Relaxed point defects in CdS (F-43m)

Each is one defect in a periodic cell, named by the atoms that it adds and removes. Nearby atoms may have rearranged, and its site needn't be the most stable one. Unless it was free, the lattice is the bulk crystal's, which may come from another functional.

One interstitial Ga atom (Cd27GaS27, charge +3), loosely relaxed in r2SCAN:
55
Lattice="-8.8172 0 8.8172 0 8.8172 8.8172 -8.8172 8.8172 0" pbc="T T T"
Cd -0.051 0.092 0.051
Cd -5.871 5.845 0.269
Cd -2.721 0.162 2.727
Cd -0.031 2.862 2.83
Cd -5.847 2.929 2.945
Cd -8.769 5.848 2.943
Cd -2.941 5.848 2.941
Cd -5.856 8.762 2.939
S -4.38 4.369 4.387
S -7.314 7.302 4.386
S -10.227 10.27 4.414
Cd -8.762 2.948 5.841
Cd -5.846 5.846 5.849
Cd -5.865 0.244 5.864
Cd -2.942 2.927 5.852
Cd -0.271 5.849 5.867
Cd -11.469 5.856 5.855
Cd -8.763 8.751 5.851
Cd -2.941 8.766 5.853
Cd -5.866 11.442 5.859
S -7.313 4.374 7.317
S -4.381 7.304 7.317
S -10.236 7.35 7.365
S -7.365 10.209 7.37
S -13.161 10.273 7.365
S -10.298 13.139 7.37
Cd -5.84 2.948 8.767
Cd -8.749 5.86 8.757
Cd -2.94 5.852 8.771
Cd -11.714 8.807 8.815
Cd -5.843 8.757 8.763
Cd -8.814 11.7 8.813
Cd -11.639 2.862 8.853
S -7.356 7.357 10.24
S -4.406 10.272 10.234
S -13.164 13.165 10.245
S -10.233 16.105 10.24
S -10.249 4.418 10.257
S -13.163 7.346 10.291
S -16.1 10.262 10.266
S -10.274 10.255 10.271
S -7.367 13.134 10.302
Cd -5.849 5.865 11.474
Cd -8.817 8.811 11.709
Cd -11.725 11.716 11.722
S -10.29 7.35 13.161
S -13.169 10.222 13.169
S -7.362 10.274 13.16
S -10.243 13.159 13.166
S -16.017 13.318 13.352
S -13.362 15.977 13.371
Ga -14.682 14.658 14.686
S -13.352 13.315 16.017
S -16.019 15.982 16.021
S -10.262 10.263 16.1

One interstitial Ga atom (Cd64GaS64, charge +1), relaxed in r2SCAN:
129
Lattice="-11.7562 0 11.7562 0 11.7562 11.7562 -11.7562 11.7562 0" pbc="T T T"
Cd -5.868 5.872 0.014
Cd -8.833 8.837 0.02
Cd -2.93 0.013 2.928
Cd -5.865 2.947 2.937
Cd -8.814 5.881 2.947
Cd -2.939 5.875 2.941
Cd -11.751 8.829 2.936
Cd -5.881 8.818 2.947
Cd -8.826 11.761 2.942
S -4.407 4.412 4.41
S -7.346 7.345 4.409
S -10.282 10.283 4.408
S -13.221 13.228 4.406
Cd -5.857 0.031 5.858
Cd -8.812 2.949 5.878
Cd -2.935 2.947 5.866
Cd -11.745 5.881 5.875
Cd -5.878 5.882 5.879
Cd -0.013 5.87 5.87
Cd -14.672 8.836 5.854
Cd -8.814 8.817 5.877
Cd -2.946 8.817 5.881
Cd -5.88 11.75 5.879
Cd -11.751 11.758 5.865
Cd -8.828 14.69 5.865
S -7.344 4.409 7.346
S -10.283 7.345 7.344
S -4.407 7.345 7.348
S -13.217 10.284 7.34
S -7.345 10.282 7.346
S -16.159 13.235 7.345
S -10.278 13.221 7.343
S -13.226 16.166 7.348
Cd -8.831 0.03 8.832
Cd -11.755 2.947 8.824
Cd -5.877 2.949 8.813
Cd -14.679 5.869 8.82
Cd -8.813 5.883 8.812
Cd -2.945 5.881 8.815
Cd -11.747 8.816 8.81
Cd -5.877 8.816 8.813
Cd -0.018 8.837 8.834
Cd -8.813 11.747 8.813
Cd -14.666 11.782 8.785
Cd -2.942 11.761 8.824
Cd -11.8 14.646 8.783
Cd -5.868 14.691 8.825
Cd -17.519 8.962 8.923
Cd -8.995 17.493 8.995
S -10.282 4.412 10.281
S -13.22 7.344 10.278
S -7.343 7.345 10.283
S -10.281 10.28 10.28
S -4.407 10.283 10.282
S -19.102 13.234 10.287
S -13.228 13.21 10.297
S -7.342 13.221 10.277
S -16.162 16.163 10.284
S -13.225 19.101 10.284
S -16.091 10.35 10.358
S -10.383 16.051 10.387
Cd -11.754 5.874 11.749
Cd -5.876 5.881 11.744
Cd -8.811 8.815 11.745
Cd -2.935 8.829 11.75
Cd -11.747 11.743 11.749
Cd -5.865 11.758 11.749
Cd -14.7 14.696 11.745
Cd -11.76 0.014 11.759
Cd -14.692 2.945 11.756
Cd -8.825 2.946 11.753
Cd -14.662 8.786 11.786
Cd -17.662 11.784 11.782
Cd -8.779 14.646 11.802
Cd -11.793 17.661 11.795
S -13.225 4.413 13.223
S -16.168 7.346 13.231
S -10.28 7.344 13.217
S -19.106 10.285 13.232
S -13.222 10.288 13.225
S -7.34 10.283 13.215
S -22.041 13.23 13.226
S -16.148 13.212 13.219
S -10.294 13.209 13.232
S -4.407 13.229 13.22
S -13.222 16.139 13.224
S -19.1 16.165 13.218
S -7.345 16.167 13.228
S -16.159 19.103 13.215
S -10.283 19.102 13.228
S -13.222 22.044 13.222
Cd -17.664 14.649 14.648
Cd -14.65 17.662 14.649
Cd -11.759 2.944 14.689
Cd -8.825 5.867 14.674
Cd -11.783 8.785 14.664
Cd -5.855 8.834 14.669
Cd -14.698 11.743 14.699
Cd -8.783 11.78 14.669
Cd -11.744 14.695 14.701
S -10.352 10.346 16.095
S -16.061 16.056 16.061
S -13.229 7.345 16.17
S -16.166 10.283 16.168
S -19.105 13.224 16.17
S -13.216 13.211 16.15
S -7.343 13.235 16.16
S -22.041 16.17 16.164
S -10.282 16.163 16.164
S -19.087 19.096 16.151
S -13.217 19.104 16.16
S -16.16 22.048 16.158
Cd -8.918 8.953 17.521
Cd -17.459 17.498 17.453
Cd -11.779 11.781 17.662
Cd -14.648 14.649 17.663
S -13.23 10.285 19.107
S -16.17 13.224 19.105
S -10.286 13.234 19.103
S -19.104 16.186 19.102
S -13.219 16.167 19.1
Ga -19.102 19.021 19.112
S -22.045 19.096 19.118
S -16.157 19.099 19.086
S -19.099 22.075 19.102
S -13.227 13.23 22.041
S -16.166 16.171 22.039
S -19.116 19.098 22.045
S -22.042 22.048 22.043

One interstitial Ga atom (Cd64GaS64, charge +2, atomic moments summing to 0.7 μB), relaxed in r2SCAN:
129
Lattice="-11.7562 0 11.7562 0 11.7562 11.7562 -11.7562 11.7562 0" pbc="T T T"
Cd -2.943 2.942 0.009
Cd -5.836 5.833 0.045
Cd -0.052 0.049 0.052
Cd -8.827 8.816 0.254
Cd -2.94 0.009 2.94
Cd -5.87 2.941 2.937
Cd -0.009 2.942 2.943
Cd -2.94 5.869 2.94
Cd -8.806 5.856 2.977
Cd -11.778 8.828 2.975
Cd -5.862 8.801 2.975
Cd -8.832 11.773 2.974
S -4.408 4.406 4.41
S -7.349 7.342 4.414
S -10.288 10.281 4.412
S -13.226 13.224 4.41
Cd -5.829 0.048 5.83
Cd -0.045 5.832 5.836
Cd -2.937 2.941 5.871
Cd -8.804 2.968 5.861
Cd -11.75 5.882 5.886
Cd -5.88 5.875 5.881
Cd -14.662 8.829 5.858
Cd -8.819 8.815 5.888
Cd -2.974 8.801 5.863
Cd -5.886 11.746 5.886
Cd -11.758 11.754 5.878
Cd -8.832 14.658 5.86
S -13.224 10.282 7.349
S -10.288 13.217 7.349
S -7.348 4.405 7.35
S -10.286 7.343 7.35
S -4.412 7.342 7.35
S -7.349 10.281 7.35
S -16.166 13.22 7.354
S -13.22 16.166 7.356
Cd -8.82 0.247 8.822
Cd -11.776 2.97 8.832
Cd -5.86 2.968 8.806
Cd -14.661 5.858 8.83
Cd -8.817 5.884 8.818
Cd -2.975 5.856 8.807
Cd -17.383 8.816 8.813
Cd -11.748 8.816 8.817
Cd -5.887 8.815 8.819
Cd -0.253 8.815 8.828
Cd -8.818 11.746 8.818
Cd -14.662 11.773 8.805
Cd -2.973 11.773 8.832
Cd -11.777 14.657 8.805
Cd -5.86 14.658 8.831
Cd -8.82 17.38 8.819
S -10.286 4.405 10.288
S -13.222 7.343 10.287
S -7.349 7.344 10.287
S -16.124 10.315 10.323
S -10.286 10.281 10.287
S -4.411 10.281 10.288
S -13.227 13.22 10.298
S -7.348 13.217 10.288
S -19.069 13.259 10.325
S -10.322 16.117 10.324
S -16.166 16.158 10.299
S -13.268 19.061 10.326
Cd -8.816 8.816 11.749
Cd -8.831 2.97 11.777
Cd -11.755 5.876 11.756
Cd -5.886 5.882 11.751
Cd -14.66 8.802 11.775
Cd -2.974 8.828 11.779
Cd -11.75 11.747 11.751
Cd -17.614 11.77 11.78
Cd -5.877 11.754 11.757
Cd -14.697 14.691 11.759
Cd -8.805 14.657 11.777
Cd -11.779 17.606 11.78
S -13.226 4.406 13.227
S -10.286 7.344 13.223
S -16.17 7.351 13.223
S -13.226 10.291 13.228
S -7.347 10.282 13.224
S -22.039 13.22 13.226
S -16.159 13.226 13.235
S -10.296 13.22 13.228
S -4.409 13.224 13.226
S -13.235 16.149 13.237
S -19.095 16.159 13.228
S -7.355 16.167 13.221
S -16.165 19.089 13.228
S -13.224 22.034 13.225
S -19.072 10.313 13.268
S -10.324 19.061 13.27
Cd -8.83 5.858 14.662
Cd -11.773 8.802 14.663
Cd -5.858 8.829 14.663
Cd -14.696 11.753 14.697
Cd -8.803 11.773 14.663
Cd -17.635 14.692 14.697
Cd -11.758 14.691 14.698
Cd -14.697 17.631 14.698
S -10.32 10.315 16.127
S -19.068 19.064 16.126
S -13.222 7.351 16.17
S -16.165 10.29 16.167
S -19.095 13.22 16.167
S -13.233 13.226 16.161
S -7.352 13.221 16.167
S -22.037 16.167 16.172
S -16.159 16.152 16.16
S -10.297 16.158 16.167
S -13.227 19.089 16.167
S -16.168 22.035 16.169
Cd -8.812 8.816 17.386
Cd -11.778 11.772 17.615
Cd -14.696 14.693 17.635
Cd -17.616 17.61 17.617
S -13.266 10.314 19.073
S -16.165 13.22 19.096
S -10.322 13.258 19.071
S -19.071 16.118 19.072
S -13.226 16.159 19.096
S -16.124 19.063 19.07
S -21.993 19.146 19.158
S -19.147 21.991 19.151
Ga -20.574 20.575 20.575
S -13.226 13.221 22.04
S -16.172 16.168 22.037
S -19.156 19.147 21.994
S -22.001 21.99 22.003
